Relaxed crystal structures

LaLuAl4 (F-43m), relaxed in r2SCAN+rVV10:
{"group": "F-43m", "cell": {"a": 7.916}, "sites": [["La", "4a", 0, 0, 0], ["Lu", "4c", 0.25, 0.25, 0.25], ["Al", "16e", 0.6248, 0.6248, 0.6248]]}

LaLuAl4 (R-3m), relaxed in r2SCAN+rVV10:
{"group": "R-3m", "cell": {"a": 5.556, "c": 27.611}, "sites": [["La", "6c", 0, 0, 0.3135], ["Lu", "6c", 0, 0, 0.1874], ["Al", "3a", 0, 0, 0], ["Al", "3b", 0, 0, 0.5], ["Al", "18h", 0.5016, 0.4984, 0.2456]]}
